Relaxed structures: Sb3Pb on amorphous Al2O3

The learned potential PET-MAD made the oxide and the electrode by melting and quenching. DFT then relaxed the atoms toward forces of 0.1 eV/Å.

A periodic stack of oxide and electrode (Al58O87Pb10Sb31), relaxed in r2SCAN:
186
Lattice="10.5 0 0 0 10.5 0 0 0 28.733" pbc="T T T"
O 9.05 2.152 0.117
O 0.97 6.45 0.266
O 6.588 6.453 0.324
O 8.999 8.074 0.301
Al 1.74 2.793 0.408
Al 8.6 9.887 0.426
O 4.516 9.96 0.428
O 9.197 5.569 0.49
O 3.533 2.319 0.648
Al 4.85 1.093 0.7
Al 5.288 5.52 1.033
O 1.947 9.185 1.012
O 0.331 3.728 1.077
Al 7.625 7.502 1.236
O 1.136 1.246 1.366
O 3.68 6.141 1.364
O 7.131 9.127 1.469
Al 0.132 5.402 1.632
O 8.743 0.372 1.944
Al 9.345 2.067 1.874
O 6.006 1.173 2.028
O 8.01 3.205 2.434
O 5.973 4.786 2.434
Al 2.194 9.246 2.723
Al 7.099 10.337 2.736
O 1.327 5.981 2.834
O 7.584 6.781 2.855
Al 7.865 4.927 3.015
Al 3.015 6.263 2.969
Al 1.179 1.046 3.139
Al 6.625 2.356 3.173
O 9.605 5.273 3.239
O 2.889 0.258 3.345
O 10.363 2.232 3.335
O 0.597 9.793 3.417
O 2.962 7.909 3.636
O 3.548 4.94 3.975
O 6.264 9.193 4.024
O 7.392 1.046 4.126
Al 5.372 4.723 4.114
O 5.302 2.928 4.178
Al 0.337 5.913 4.321
Al 6.811 7.504 4.258
O 7.235 4.547 4.655
O 5.463 6.439 4.724
O 1.617 1.737 4.929
Al 0.231 2.83 4.953
Al 2.829 0.506 5.123
O 0.654 7.466 5.126
Al 0.287 9.237 5.06
O 1.012 4.473 5.219
Al 2.666 7.955 5.467
Al 2.801 4.666 5.595
Al 5.547 9.799 5.579
O 4.477 0.743 5.7
O 7.794 7.574 5.697
O 1.956 9.564 5.723
Al 8.018 1.082 5.782
O 9.201 2.549 5.791
O 9.411 10.022 5.828
Al 5.093 2.43 5.876
O 4.405 8.515 6.045
Al 7.904 3.796 6.125
O 3.079 6.356 6.195
O 6.785 2.428 6.416
O 3.916 3.605 6.351
Al 4.841 6.811 6.385
O 6.989 10.211 6.521
Al 8.263 8.979 6.732
O 8.473 5.037 7.154
Al 7.681 6.573 7.346
O 5.967 6.389 7.554
O 8.447 7.961 8.093
Pb 1.127 0.71 8.302
Pb 0.027 4.183 8.665
Sb 8.95 1.655 9.22
Sb 5.479 1.976 9.715
Sb 1.288 8.519 9.855
Sb 2.417 2.26 10.354
Pb 4.91 9.12 10.523
Sb 4.97 4.722 10.94
Pb 1.887 5.47 11.102
Sb 9.057 4.659 11.307
Sb 6.953 6.832 11.289
Sb 9.268 8.85 11.277
Sb 9.122 1.522 12.038
Sb 6.192 0.913 12.23
Sb 2.501 8.915 12.357
Pb 1.905 1.459 13.124
Sb 4.768 3.337 13.494
Pb 0.104 4.926 13.936
Sb 10.098 7.969 13.9
Sb 7.42 6.642 14.155
Pb 7.572 3.596 14.817
Sb 3.176 5.461 14.85
Sb 4.536 9.344 15.035
Sb 6.187 0.775 16.08
Pb 9.144 10.312 16.196
Sb 5.342 6.896 16.357
Sb 2.309 3.215 16.57
Sb 2.126 10.091 16.602
Sb 1.868 7.144 17.002
Sb 9.315 6.449 17.162
Sb 7.111 4.279 17.792
Sb 9.213 2.22 18.4
Sb 7.734 8.671 18.456
Sb 0.519 4.455 18.589
Sb 4.215 3.495 18.729
Sb 5.932 0.705 18.916
Pb 3.884 6.665 19.197
Sb 3.382 9.908 19.212
Pb 10.409 9.081 19.579
Sb 2.608 1.767 20.638
Sb 10.267 1.488 21.008
O 2.467 5.802 21.285
O 10.107 7.282 21.337
O 5.234 4.237 21.617
O 8.352 4.344 21.568
O 6.499 1.615 21.941
O 7.042 6.72 21.912
Al 6.867 5.013 21.986
Al 1.006 6.447 22.015
Al 3.807 5.175 22.197
O 7.614 9.016 22.194
Al 8.656 7.579 22.281
Al 9.617 3.732 22.529
Al 7.017 0.107 22.649
Al 5.732 2.88 22.8
Al 6.045 7.973 22.821
O 0.436 4.925 22.896
O 4.444 6.742 22.965
O 5.371 9.662 23.07
O 1.598 7.502 23.344
O 3.142 4.155 23.58
O 6.394 4.415 23.715
O 9.286 7.28 23.974
O 7.791 0.537 24.093
O 4.886 1.967 24.091
O 9.27 3.145 24.083
Al 4.591 0.104 24.295
Al 1.484 4.556 24.286
Al 3.112 6.979 24.261
O 6.659 7.412 24.387
O 2.917 0.614 24.698
Al 3.197 2.536 24.691
Al 6.028 5.788 24.785
Al 8.507 1.853 24.875
Al 0.388 7.356 24.857
O 1.521 2.991 25.08
O 1.696 6.055 25.21
O 3.454 8.513 25.221
Al 8.194 7.341 25.449
O 0.607 9.122 25.42
O 4.43 6.135 25.468
Al 2.234 9.772 25.638
O 5.461 0.151 25.849
O 9.848 1.16 25.869
O 8.235 9.06 26.048
Al 5.561 1.901 26.104
O 7.268 2.279 26.108
O 7.226 5.866 26.148
O 4.072 2.869 26.238
Al 9.757 9.945 26.32
Al 0.409 2.523 26.383
O 9.809 7.014 26.425
Al 4.443 7.577 26.451
Al 6.699 9.685 26.727
O 10.179 3.951 26.958
O 5.835 8.263 27.076
O 2.349 9.96 27.37
O 1.334 1.812 27.707
Al 6.774 5.287 27.707
O 3.332 7.396 27.818
Al 7.486 2.07 27.928
O 7.485 0.204 27.963
O 5.606 2.014 28.026
Al 4.081 3.328 27.957
O 10.12 10.063 28.073
O 7.589 3.873 28.165
O 5.1 4.761 28.177
Al 9.958 6.869 28.163
O 2.549 4.268 28.276
Al 9.373 3.897 28.46
Al 1.176 0.196 28.599
Al 2.593 5.982 28.589
Al 3.25 9.025 28.571

A periodic stack of oxide and electrode (Al58O87Pb10Sb31), relaxed in r2SCAN:
186
Lattice="10.5 0 0 0 10.5 0 0 0 28.4375" pbc="T T T"
O 2.386 1.871 0.245
O 7.13 2.585 0.235
O 6.822 7.651 0.54
O 2.194 9.887 0.631
Al 2.159 8.05 0.732
Al 8.273 1.331 0.79
Al 0.31 10.047 0.921
O 5.101 3.755 1.045
O 4.09 8.128 0.978
Al 6.936 4.255 1.133
O 0.295 3.266 1.197
Al 1.4 4.749 1.268
O 2.241 6.433 1.499
O 0.501 8.353 1.616
Al 2.426 0.874 1.66
O 10.357 5.468 1.986
O 0.839 0.608 2.327
O 8.659 0.738 2.332
O 6.631 5.663 2.288
Al 7.152 7.331 2.304
O 7.976 3.688 2.431
Al 4.127 3.399 2.476
Al 9.712 3.864 2.46
O 2.623 4.313 2.655
Al 10.43 7.082 2.687
Al 4.433 8.34 2.695
O 3.655 1.64 2.759
O 8.726 7.423 3.107
O 6.139 8.582 3.077
Al 2.62 6.023 3.169
Al 9.987 0.977 3.432
O 4.085 6.857 3.6
O 3.536 9.549 3.635
O 10.051 2.767 3.823
O 5.169 3.825 3.836
Al 7.046 4.624 3.863
O 1.182 6.688 3.926
Al 4.088 0.669 4.184
O 5.83 0.528 4.546
O 8.9 5.164 4.519
O 10.061 10.369 4.71
O 6.701 6.226 4.833
Al 6.37 9.324 4.758
Al 8.417 6.919 4.911
O 7.419 3.246 5.071
Al 9.183 3.543 5.184
Al 5.037 6.686 5.171
Al 4.286 3.827 5.405
O 7.82 8.659 5.388
O 2.739 2.962 5.507
Al 3.292 9.062 5.512
O 4.999 8.439 5.582
Al 6.561 1.824 5.655
Al 0.99 6.731 5.732
O 3.368 0.323 5.816
O 9.891 7.51 5.804
O 4.194 5.428 5.927
Al 9.457 9.297 5.897
O 2.17 7.964 6.092
O 0.958 5.071 6.227
O 5.033 2.467 6.307
O 7.725 0.933 6.487
O 10.064 2.697 6.465
Al 1.263 3.407 6.508
Al 3.394 1.792 6.873
Al 9.234 1.246 7.269
O 9.871 10.11 7.41
O 1.962 2.352 7.765
Pb 7.871 5.271 8.694
Sb 3.562 6.604 8.748
Sb 6.566 9.332 9.305
Pb 0.448 9.13 9.439
Sb 8.83 2.552 9.562
Sb 0.939 5.895 9.638
Sb 4.44 1.884 9.688
Pb 1.342 2.743 10.085
Sb 5.182 4.793 10.108
Sb 3.829 9.068 10.162
Sb 8.446 7.612 10.488
Sb 6.938 1.112 11.011
Sb 0.374 0.314 12.159
Pb 1.45 6.083 12.67
Pb 3.41 1.701 12.871
Pb 8.015 4.451 12.858
Sb 4.579 4.904 12.907
Pb 2.608 8.995 13.034
Sb 0.596 3.176 13.246
Sb 8.966 7.318 13.259
Pb 5.771 7.597 13.816
Sb 6.005 0.522 14.737
Sb 9.03 0.279 15.394
Sb 6.071 3.405 15.522
Sb 9.485 3.216 15.622
Sb 2.204 0.852 15.73
Sb 3.08 3.76 15.971
Sb 3.376 7.308 16.243
Sb 10.46 7.274 16.345
Sb 7.386 7.219 16.547
Sb 4.411 10.118 16.972
Sb 8.615 0.465 18.228
Pb 0.691 2.373 18.321
Sb 6.556 2.992 18.421
Sb 0.631 9.281 18.368
Sb 10.342 5.394 18.58
Sb 3.676 3.742 18.797
Sb 7.372 5.697 19.046
Sb 3.848 6.566 18.999
Pb 6.513 8.892 19.027
Sb 1.209 7.149 20.286
O 4.646 1.907 21.316
O 7.813 8.633 21.352
O 2.186 9.947 21.447
O 7.604 1.096 21.47
Al 3.356 0.678 21.566
O 10.116 3.492 21.639
O 10.015 0.765 21.771
O 4.831 4.545 21.789
O 2.312 2.12 21.965
Al 8.994 2.21 21.958
Al 8.643 10.039 21.989
Al 5.969 1.076 22.117
O 4.812 10.155 22.146
Al 3.774 3.252 22.189
Al 7.448 7.316 22.402
Al 0.773 10.201 22.368
Al 1.106 3.321 22.492
O 5.61 7.321 22.481
O 10.095 8.948 22.729
O 2.352 4.55 22.784
O 7.388 5.486 22.777
Al 5.585 5.584 22.841
Al 4.727 8.707 23.111
O 8.452 2.742 23.615
O 6.158 1.652 23.738
O 8.23 10.3 23.717
O 3.999 3.071 24.047
Al 8.273 4.491 23.975
O 8.013 7.645 24.04
O 1.169 0.131 24.1
O 0.742 2.929 24.228
O 3.275 8.7 24.171
Al 3.282 4.657 24.281
Al 9.287 8.887 24.34
O 4.839 5.558 24.505
Al 7.78 1.283 24.608
O 5.653 9.075 24.583
O 9.68 5.115 24.853
Al 1.781 9.204 24.957
Al 0.505 1.427 25.107
Al 5.136 2.153 25.123
O 0.301 8.307 25.264
Al 6.98 8.255 25.345
Al 0.586 4.243 25.393
O 7.351 4.583 25.525
O 2.155 5.112 25.57
Al 4.232 9.571 25.598
O 4.075 0.853 25.684
O 9.377 1.018 25.657
O 6.652 1.279 26.047
O 8.347 9.101 26.038
Al 5.701 5.243 26.096
O 1.462 1.695 26.524
O 5.125 3.523 26.516
O 6.582 6.927 26.472
O 2.615 9.63 26.451
Al 8.828 4.808 26.611
O 10.213 3.7 26.872
Al 0.125 7.785 26.951
O 5.303 9.153 27.053
Al 9.079 10.429 27.085
Al 2.932 0.844 27.215
Al 2.65 5.731 27.224
O 9.37 6.56 27.154
O 4.389 6.185 27.28
Al 6.121 0.219 27.366
O 1.716 7.246 27.546
Al 7.769 6.798 27.803
O 10.236 9.26 27.803
Al 0.766 2.589 28.038
O 4.769 1.091 28.115
Al 5.424 2.718 28.085
O 1.978 4.417 28.101
O 7.633 5.065 28.102
Al 5.178 7.668 28.056
O 7.639 0.006 28.195
O 9.927 1.119 28.376

A periodic stack of oxide and electrode (Al58O87Pb10Sb31), relaxed in r2SCAN:
186
Lattice="10.5 0 0 0 10.5 0 0 0 28.8245" pbc="T T T"
O 8.79 8.479 0.041
O 0.631 0.05 0.26
O 6.438 0.069 0.378
O 6.191 7.461 0.445
O 8.638 1.815 0.476
Al 6.935 5.92 0.742
Al 7.092 8.921 0.667
Al 9.851 7.253 0.806
Al 10.157 1.178 1.057
Al 3.879 6.01 1.34
Al 2.737 1.51 1.473
O 5.46 5.079 1.469
Al 2.356 8.758 1.518
O 8.48 6.449 1.672
Al 7.513 0.916 1.758
O 0.86 7.665 1.788
O 1.044 1.942 2.068
O 3.702 2.847 2.092
O 3.647 7.645 2.232
O 6.477 2.169 2.339
O 2.579 5.233 2.343
O 7.366 9.579 2.341
O 2.785 10.376 2.255
Al 5.43 3.51 2.469
O 9.285 0.766 2.579
Al 1.391 6.379 3.009
Al 8.645 5.963 3.34
Al 0.097 1.354 3.548
Al 2.939 3.748 3.456
O 10.395 5.533 3.452
O 7.58 4.637 3.724
O 4.611 4.254 3.918
Al 7.267 8.916 3.931
Al 2.755 0.244 4.006
Al 3.985 7.789 4.055
O 8.474 7.566 4.18
O 2.083 7.37 4.302
O 5.849 7.9 4.257
O 1.019 0.065 4.42
O 3.056 1.95 4.405
O 10.177 2.674 4.564
O 1.87 4.45 4.738
O 3.773 9.495 4.667
Al 0.08 4.395 4.89
O 7.267 10.201 5.239
Al 7.632 4.313 5.445
O 5.804 2.446 5.536
Al 4.724 4.902 5.519
O 4.206 6.601 5.492
O 9.152 5.396 5.672
Al 4.123 2.176 5.851
Al 8.974 7.186 5.855
Al 5.882 7.207 5.959
Al 1.649 7.424 6.022
O 10.442 8.128 6.04
Al 0.583 9.839 6.042
Al 7.056 1.395 6.087
O 6.333 5.388 6.088
O 8.22 2.767 6.223
Al 9.937 2.285 6.384
O 3.713 3.818 6.509
Al 3.8 9.64 6.493
Al 2.048 4.412 6.621
O 2.128 9.047 6.609
O 10.181 0.621 6.701
O 0.475 3.659 6.675
O 7.531 7.818 6.666
O 3.838 0.801 6.811
O 5.235 8.688 6.896
Al 6.852 9.466 6.895
O 1.817 6.065 7.031
O 6.907 0.525 7.611
Pb 6.238 4.714 9.246
Sb 9.239 5.413 9.23
Pb 5.262 1.559 9.448
Sb 2.118 2.682 9.534
Pb 1.241 7.119 9.49
Sb 9.713 2.607 9.708
Sb 2.067 10.249 9.681
Pb 9.474 9.706 10.444
Sb 5.93 9.418 10.847
Sb 3.285 5.724 11.255
Sb 6.454 6.256 11.756
Sb 9.569 6.439 11.846
Sb 6.757 2.978 11.851
Sb 3.245 10.137 12.211
Sb 2.735 3.012 12.296
Sb 9.921 3.16 12.474
Sb 10.029 0.283 13.149
Sb 2.229 7.495 13.149
Sb 7.328 9.713 13.274
Sb 4.811 7.261 14.546
Pb 5.921 3.871 14.676
Sb 5.375 0.731 14.937
Sb 0.359 4.648 15.598
Sb 8.123 5.59 15.88
Sb 3.348 5.194 16.006
Sb 7.912 1.477 16.14
Pb 2.705 1.899 16.198
Sb 0.501 9.079 16.172
Sb 8.048 8.721 16.291
Sb 3.834 9.165 16.419
Sb 0.128 3.7 18.29
Pb 10.191 0.489 18.552
Sb 7.8 4.931 18.678
Sb 4.524 5.484 18.653
Sb 0.677 7.632 18.691
Sb 7.042 2.064 18.833
Sb 4.123 2.433 18.874
Sb 5.206 8.635 18.903
Pb 8.31 8.262 19.261
Pb 2.603 9.899 19.502
Pb 1.891 5.295 20.138
O 10.358 8.897 21.845
Al 8.699 9.721 21.784
O 9.697 0.713 21.89
O 2.512 9.642 21.912
Al 8.357 1.913 21.976
O 7.318 0.358 22.135
O 7.096 3.192 22.157
O 6.887 5.835 22.197
O 3.251 6.5 22.208
O 4.816 1.271 22.254
O 1.513 1.702 22.301
O 5.255 8.639 22.333
Al 0.846 10.35 22.389
O 9.445 3.276 22.47
O 9.704 5.897 22.469
Al 3.417 8.227 22.529
O 3.783 3.539 22.603
Al 8.237 4.772 22.63
Al 3.189 1.787 22.728
Al 5.49 2.913 22.717
Al 6.566 7.411 22.772
Al 9.788 7.586 22.812
O 8.115 8.326 22.814
Al 5.746 10.334 22.751
Al 0.526 2.946 23.143
Al 3 5.07 23.188
O 1.293 4.554 23.514
O 0.858 10.048 24.14
Al 10.377 5.568 24.286
O 0.255 7.337 24.296
O 3.136 8.104 24.27
O 3.137 1.283 24.421
O 8.49 5.136 24.441
O 5.586 2.763 24.478
O 6.132 7.175 24.504
O 5.585 10.365 24.495
O 3.923 5.331 24.734
O 0.475 2.33 24.793
Al 4.369 7.065 25.039
Al 1.584 0.789 25.212
Al 1.411 8.484 25.206
Al 4.712 1.351 25.301
Al 7.285 6.05 25.408
Al 4.972 4.068 25.571
O 0.23 5.067 26.032
Al 5.822 9.451 26.048
O 6.147 5.086 26.233
O 2.223 9.85 26.184
O 4.028 2.818 26.362
Al 0.41 3.175 26.399
O 2.116 7.097 26.448
O 4.708 8.05 26.515
O 8.482 6.687 26.585
O 7.426 9.228 26.555
O 0.007 8.878 26.731
O 5.044 0.377 26.78
O 1.366 1.607 26.889
Al 8.841 8.41 27.036
O 9.324 3.398 27.182
Al 9.274 5.251 27.357
Al 1.53 5.715 27.432
Al 2.776 2.513 27.493
O 1.769 3.948 27.586
Al 3.34 7.734 27.575
Al 1.241 9.831 27.643
O 6.3 2.587 28.025
Al 7.916 3.055 28.246
Al 5.394 1.172 28.291
O 0.014 6.109 28.416
O 7.907 4.832 28.57
O 3.176 6.243 28.559
O 2.555 8.908 28.618
O 3.556 1.506 28.732

A periodic stack of oxide and electrode (Al58O87Pb10Sb31), relaxed in r2SCAN:
186
Lattice="10.5 0 0 0 10.5 0 0 0 28.3902" pbc="T T T"
O 8.957 5.865 0.035
O 8.334 0.394 0.289
O 8.139 2.999 0.478
Al 4.959 5.174 0.544
O 5.392 3.402 0.733
Al 7.697 7.065 0.665
O 5.923 6.594 0.757
O 3.237 5.338 1.01
O 4.65 0.753 1.099
O 3.787 8.559 1.112
O 0.691 6.442 1.317
Al 2.134 7.665 1.263
Al 2.978 10.222 1.312
Al 0.83 2.14 1.418
O 7.035 8.596 1.631
Al 6.957 3.237 1.702
O 1.657 3.564 1.884
Al 8.574 0.774 1.951
O 2.244 1.19 2.023
Al 5.337 8.079 1.955
O 1.49 9.215 2.006
O 8.44 6.735 2.318
O 7.037 1.553 2.508
O 9.962 1.789 2.469
Al 2.183 5.161 2.525
Al 5.432 0.813 2.694
Al 10.112 6.332 2.737
O 9.236 9.817 2.668
O 6.721 4.557 2.755
O 2.608 6.902 2.864
Al 8.216 8.428 2.958
Al 2.818 2.55 3.149
O 5.262 9.63 3.125
O 5.208 7.043 3.493
Al 0.417 9.293 3.471
O 3.352 4.232 3.567
O 4.416 1.813 3.733
O 0.625 5.233 3.66
O 9.944 7.774 3.848
Al 6.455 5.772 3.956
Al 10.429 1.668 4.171
O 1.58 2.241 4.389
Al 3.377 7.385 4.376
O 7.444 8.419 4.582
O 0.148 0.02 4.739
O 1.874 8.53 4.833
Al 5.836 9.217 4.761
O 9.071 2.326 5.059
Al 3.922 4.607 5.198
O 7.86 5.884 5.182
O 5.574 5.071 5.341
O 6.167 0.377 5.365
Al 1.065 5.292 5.38
O 2.791 5.971 5.436
Al 8.85 7.382 5.416
O 4.28 8.629 5.447
Al 4.822 1.777 5.554
Al 7.6 1.429 5.863
O 6.4 2.723 6.004
Al 2.868 9.615 6.048
O 3.329 0.782 6.089
Al 2.059 2.274 6.144
O 3.651 3.149 6.098
O 0.035 6.509 6.06
Al 0.72 8.092 6.234
O 0.897 3.834 6.303
Al 7.061 4.431 6.298
O 9.569 8.736 6.36
Al 10.228 10.455 6.635
Al 9.861 2.871 6.667
O 0.603 1.539 6.929
O 8.688 0.777 7.016
O 8.582 3.963 7.149
O 1.422 9.443 7.1
Sb 3.901 7.478 8.633
Sb 6.02 5.63 8.713
Pb 9.12 5.977 8.673
Pb 6.824 8.806 9.259
Sb 1.671 5.847 9.487
Sb 6.09 1.88 9.76
Sb 9.968 9.535 9.775
Sb 2.121 1.647 10.816
Sb 8.851 1.419 11.003
Sb 5.814 4.429 11.301
Sb 9.24 4.594 11.318
Sb 4.704 8.184 11.38
Sb 1.354 8.091 11.489
Sb 2.535 4.378 11.733
Sb 8.755 7.763 11.732
Sb 4.666 0.577 11.817
Sb 0.638 0.691 13.076
Pb 7.47 0.75 13.852
Sb 9.025 3.539 14.335
Sb 3.028 7.61 14.396
Sb 0.976 5.327 15.093
Pb 7.421 5.868 15.193
Sb 8.739 8.629 15.192
Sb 4.453 5.081 15.287
Sb 4.753 1.962 15.419
Pb 1.651 2.183 15.515
Sb 5.12 9.221 15.534
Sb 1.116 9.371 15.648
Sb 8.812 1.705 16.52
Sb 0.573 5.838 17.92
Sb 8.204 5.171 18.024
Sb 8.571 8.967 18.105
Pb 6.515 2.621 18.247
Sb 4.496 5.495 18.154
Sb 4.394 8.787 18.306
Pb 3.727 1.42 18.351
Sb 1.155 8.868 18.504
Pb 0.446 1.514 18.731
Sb 2.21 4.032 19.299
Pb 6.859 7.035 19.897
Pb 6.677 10.314 19.887
O 9.473 6.303 20.916
O 0.175 0.802 21.399
O 3.05 0.624 21.589
Al 10.318 7.538 21.807
O 7.952 1.996 21.928
O 1.366 8.502 21.874
Al 1.504 10.32 21.873
Al 9.146 4.992 21.993
Al 9.634 1.869 22.236
O 10.273 3.606 22.194
O 5.071 3.118 22.345
O 7.439 4.671 22.266
Al 3.665 1.978 22.437
Al 6.817 3.055 22.648
O 0.929 6.181 22.711
O 9.201 8.498 22.688
O 6.405 7.504 22.773
O 2.703 3.445 22.858
Al 1.226 4.365 22.915
Al 2.25 7.419 23.12
O 3.533 6.075 23.199
O 3.721 8.518 23.305
Al 4.226 4.42 23.373
Al 7.672 8.66 23.463
Al 7.334 6.084 23.582
O 1.657 0.001 23.697
O 9.099 5.762 23.657
Al 4.895 7.19 23.736
O 4.181 1.123 23.997
O 9.609 1.32 24.003
O 5.76 5.356 24.012
Al 3.358 10.061 24.033
O 7.127 10.171 24.005
O 6.759 2.402 24.407
Al 7.925 1.04 24.613
O 0.868 4.597 24.632
Al 0.073 6.245 24.588
Al 0.542 0.719 24.834
O 1.341 7.594 24.782
O 7.624 7.509 24.851
Al 5.117 2.145 25.107
O 4.389 3.737 25.072
O 5.022 7.096 25.575
O 3.297 9.463 25.713
O 1.199 2.115 25.761
Al 5.239 5.258 25.814
Al 0.467 3.719 26.075
O 9.912 6.137 26.225
Al 1.7 8.649 26.223
Al 6.629 7.595 26.298
O 0.763 10.191 26.267
O 8.199 0.795 26.358
O 9.259 3.463 26.534
O 6.884 5.549 26.547
O 4.952 1.363 26.723
Al 8.55 5.098 26.89
O 5.933 9.36 26.933
Al 4.358 10.121 26.949
Al 1.607 1.155 27.24
O 4.285 4.959 27.283
O 1.141 4.713 27.429
Al 7.599 9.897 27.447
O 7.899 8.118 27.546
Al 8.887 1.952 27.681
O 1.499 7.665 27.724
O 2.846 2.592 27.912
Al 0.225 6.283 27.896
O 2.82 10.493 27.921
Al 2.733 4.361 27.988
O 0.213 1.714 28.221
Al 4.493 2.082 28.321

A periodic stack of oxide and electrode (Al58O87Pb10Sb31), relaxed in r2SCAN:
186
Lattice="10.5 0 0 0 10.5 0 0 0 27.6445" pbc="T T T"
O 7.332 8.393 0.004
Al 9.628 3.314 0.384
O 1.647 5.884 0.485
O 6.678 5.664 0.637
Al 0.006 6.321 0.65
O 0.909 3.192 1.035
O 4.032 1.661 1.12
O 8.828 1.871 1.179
O 3.858 4.564 1.172
O 6.28 3.186 1.339
O 9.571 4.918 1.286
O 2.258 9.556 1.307
O 6.43 0.182 1.372
Al 4.648 10.351 1.401
Al 9.698 0.334 1.551
Al 7.152 1.723 1.735
Al 7.025 8.979 1.695
O 0.018 7.706 1.816
O 5.24 8.583 1.826
Al 4.608 3.13 1.949
Al 2.545 5.5 1.912
O 0.618 1 2.264
O 8.693 9.589 2.341
Al 6.732 5.855 2.403
Al 1.572 8.328 2.376
O 2.83 7.14 2.607
O 7.533 7.434 2.59
Al 2.188 0.331 2.838
Al 1.076 2.838 2.766
Al 9.309 4.686 3.036
O 3.966 0.007 3.095
Al 4.488 7.601 3.093
Al 9.178 7.884 3.107
O 1.843 4.598 3.272
O 7.592 4.564 3.263
O 5.225 6.007 3.289
O 7.174 1.803 3.454
O 2.35 1.96 3.612
O 10.06 3.226 3.648
O 5.036 3.362 3.639
O 9.681 6.201 3.689
O 1.345 9.46 3.742
Al 6.828 3.367 4.369
O 4.592 8.482 4.608
Al 4.566 4.713 4.724
Al 4.628 10.268 4.747
O 9.61 8.306 4.817
O 9.419 0.55 4.879
Al 7.658 0.905 4.897
Al 2.026 5.096 5.08
Al 0.111 9.713 5.096
Al 9.82 2.305 5.203
O 3.503 6.116 5.195
O 6.22 0.108 5.327
Al 2.487 2.154 5.375
Al 9.769 6.577 5.433
O 3.162 3.762 5.532
O 8.082 2.588 5.557
O 6.068 4.457 5.63
O 3.36 0.618 5.77
O 0.857 2.359 5.935
O 0.758 5.862 5.881
Al 4.253 7.472 6.03
O 8.375 6.031 6.221
O 0.905 9.833 6.587
Al 6.818 5.632 6.728
O 5.652 6.907 6.897
O 3.491 8.615 7.043
Al 2.537 10.044 7.033
Sb 9.12 8.35 8.543
Pb 5.642 2.257 8.568
Pb 5.714 8.703 8.602
Sb 0.23 4.589 8.966
Sb 3.249 4.577 9.091
Sb 7.615 4.703 9.296
Sb 8.211 0.525 9.357
Sb 3.078 0.863 9.356
Sb 0.308 1.809 9.581
Sb 3.107 7.56 9.791
Sb 7.461 7.253 10.768
Sb 0.167 7.941 10.912
Sb 6.084 3.387 11.464
Sb 3.335 4.091 11.972
Pb 0.133 4.738 12.031
Sb 8.737 10.251 12.11
Pb 2.738 10.204 12.203
Sb 4.104 6.864 12.328
Sb 0.384 1.569 12.52
Pb 5.816 0.273 12.595
Pb 1.434 7.477 13.965
Sb 8.182 3.989 14.109
Sb 5.994 5.767 14.891
Sb 6.331 8.805 15.047
Sb 5.612 2.235 15.079
Pb 2.811 4.646 15.434
Pb 9.857 1.433 15.524
Sb 2.614 1.419 15.65
Sb 9.395 8.622 15.697
Sb 3.309 8.856 15.699
Sb 10.053 5.068 15.958
Sb 6.694 1.704 17.631
Sb 6.556 5.893 17.698
Sb 0.884 7.741 17.976
Pb 6.941 8.992 18.035
Sb 8.513 3.916 18.172
Sb 3.77 5.267 18.258
Sb 2.67 1.082 18.484
Pb 9.954 10.209 18.531
Sb 3.512 8.761 18.557
Sb 4.705 2.808 19.399
O 2.12 3.689 20.445
O 6.731 4.913 21.022
O 3.376 8.604 20.965
Al 8.314 4.175 21.067
O 6.411 10.021 21.206
Al 1.278 2.449 21.29
O 7.904 2.401 21.337
Al 2.134 5.16 21.322
O 9.005 8.123 21.264
O 1.214 6.745 21.441
O 10.196 3.327 21.455
O 5.878 7.605 21.6
O 0.3 0.93 21.68
Al 7.423 8.571 21.704
Al 4.865 9.138 21.654
Al 5.521 5.847 21.789
Al 6.796 1.139 21.935
O 3.764 5.543 21.88
Al 10.019 7.006 22.107
O 9.223 5.414 22.169
Al 2.404 7.883 22.219
Al 9.351 1.822 22.262
O 2.413 1.732 22.658
O 5.478 1.816 22.727
O 8.263 0.482 22.87
Al 1.323 0.359 23.008
O 1.539 4.653 23.013
O 1.372 9.106 22.954
O 4.299 9.839 23.105
Al 10.291 4.317 23.17
Al 3.97 2.033 23.495
O 7.387 8.516 23.493
O 5.878 5.791 23.599
O 2.996 7.115 23.707
O 9.786 2.7 23.755
Al 3.056 5.252 23.777
O 4.143 3.77 23.938
O 10.234 7.291 23.939
Al 6.333 7.359 24.288
Al 8.073 9.992 24.317
Al 5.761 4.249 24.513
O 0.552 0.172 24.605
O 7.164 3.171 24.589
Al 0.592 8.802 24.583
Al 4.837 10.013 24.723
O 9.593 4.876 24.822
O 6.511 0.003 25.001
O 4.029 1.106 25.058
O 5.006 8.238 25.089
Al 9.187 6.511 25.234
Al 8.972 3.224 25.276
O 9.249 9.092 25.317
Al 6.916 1.634 25.484
O 2.918 5.585 25.536
Al 3.409 7.341 25.528
O 8.633 1.23 25.584
O 7.382 6.762 25.602
O 2.025 8.602 25.901
Al 10.326 0.805 26.127
O 5.475 4.635 26.229
O 10.475 2.682 26.448
O 3.169 3.15 26.72
Al 4.229 1.634 26.843
O 5.929 2.151 26.776
O 1.574 0.842 26.916
O 8.269 3.715 26.921
O 9.751 7.07 26.874
Al 3.795 4.971 26.956
Al 8.957 8.692 27.013
O 4.434 6.819 27.058
Al 6.25 6.955 27.128
Al 1.617 2.584 27.205
Al 2.411 9.822 27.199
O 4.139 10.253 27.216
Al 6.603 3.965 27.43
O 9.845 10.14 27.55
